Relaxed crystal structures

Si7C (P-43m), relaxed in B3LYP:
{"group": "P-43m", "cell": {"a": 5.211}, "sites": [["Si", "3c", 0, 0.5, 0.5], ["Si", "4e", 0.2258, 0.2258, 0.2258], ["C", "1a", 0, 0, 0]]}

AlSi28C3 (I-43m), relaxed in B3LYP:
{"group": "I-43m", "cell": {"a": 10.579}, "sites": [["Al", "2a", 0, 0, 0], ["Si", "8c", 0.135, 0.135, 0.135], ["Si", "24g", 0.1093, 0.1093, 0.6118], ["Si", "24g", 0.2435, 0.2435, 0.5007], ["C", "6b", 0, 0.5, 0.5]]}

Si29C3 (I-43m), no spin, relaxed in B3LYP:
{"group": "I-43m", "cell": {"a": 10.551}, "sites": [["Si", "2a", 0, 0, 0], ["Si", "8c", 0.1317, 0.1317, 0.1317], ["Si", "24g", 0.1103, 0.1103, 0.612], ["Si", "24g", 0.2443, 0.2443, 0.4997], ["C", "6b", 0, 0.5, 0.5]]}

Si28C3As (I-43m), relaxed in B3LYP:
{"group": "I-43m", "cell": {"a": 10.57}, "sites": [["Si", "8c", 0.1367, 0.1367, 0.1367], ["Si", "24g", 0.1099, 0.1099, 0.6118], ["Si", "24g", 0.2436, 0.2436, 0.4983], ["C", "6b", 0, 0.5, 0.5], ["As", "2a", 0, 0, 0]]}

VSi28C3 (I-43m), relaxed in B3LYP:
{"group": "I-43m", "cell": {"a": 10.594}, "sites": [["V", "2a", 0, 0, 0], ["Si", "8c", 0.138, 0.138, 0.138], ["Si", "24g", 0.1091, 0.1091, 0.6117], ["Si", "24g", 0.2431, 0.2431, 0.5003], ["C", "6b", 0, 0.5, 0.5]]}

Si28C3O (I-43m), no spin, relaxed in B3LYP:
{"group": "I-43m", "cell": {"a": 10.458}, "sites": [["Si", "8c", 0.1201, 0.1201, 0.1201], ["Si", "24g", 0.1122, 0.1122, 0.6124], ["Si", "24g", 0.2486, 0.2486, 0.4993], ["C", "6b", 0, 0.5, 0.5], ["O", "2a", 0, 0, 0]]}

AlSi28C3 (I-43m), relaxed in r2SCAN:
{"group": "I-43m", "cell": {"a": 10.499}, "sites": [["Al", "2a", 0, 0, 0], ["Si", "8c", 0.1358, 0.1358, 0.1358], ["Si", "24g", 0.1088, 0.1088, 0.6113], ["Si", "24g", 0.2431, 0.2431, 0.4995], ["C", "6b", 0, 0.5, 0.5]]}

Si28C3P (I-43m), relaxed in B3LYP:
{"group": "I-43m", "cell": {"a": 10.54}, "sites": [["Si", "8c", 0.1319, 0.1319, 0.1319], ["Si", "24g", 0.1104, 0.1104, 0.6118], ["Si", "24g", 0.2447, 0.2447, 0.4982], ["C", "6b", 0, 0.5, 0.5], ["P", "2a", 0, 0, 0]]}

CrSi28C3 (I-43m), relaxed in B3LYP:
{"group": "I-43m", "cell": {"a": 10.581}, "sites": [["Cr", "2a", 0, 0, 0], ["Si", "8c", 0.1369, 0.1369, 0.1369], ["Si", "24g", 0.1096, 0.1096, 0.6117], ["Si", "24g", 0.2435, 0.2435, 0.4994], ["C", "6b", 0, 0.5, 0.5]]}

Si28C3N (I-43m), relaxed in B3LYP:
{"group": "I-43m", "cell": {"a": 10.426}, "sites": [["Si", "8c", 0.1135, 0.1135, 0.1135], ["Si", "24g", 0.1128, 0.1128, 0.6126], ["Si", "24g", 0.2498, 0.2498, 0.9993], ["C", "6b", 0, 0.5, 0.5], ["N", "2a", 0, 0, 0]]}

GaSi28C3 (I-43m), relaxed in B3LYP:
{"group": "I-43m", "cell": {"a": 10.571}, "sites": [["Ga", "2a", 0, 0, 0], ["Si", "8c", 0.1337, 0.1337, 0.1337], ["Si", "24g", 0.1095, 0.1095, 0.612], ["Si", "24g", 0.2439, 0.2439, 0.5007], ["C", "6b", 0, 0.5, 0.5]]}

Si28BC3 (I-43m), relaxed in B3LYP:
{"group": "I-43m", "cell": {"a": 10.456}, "sites": [["Si", "8c", 0.1168, 0.1168, 0.1168], ["Si", "24g", 0.1115, 0.1115, 0.6128], ["Si", "24g", 0.2482, 0.2482, 0.5016], ["B", "2a", 0, 0, 0], ["C", "6b", 0, 0.5, 0.5]]}
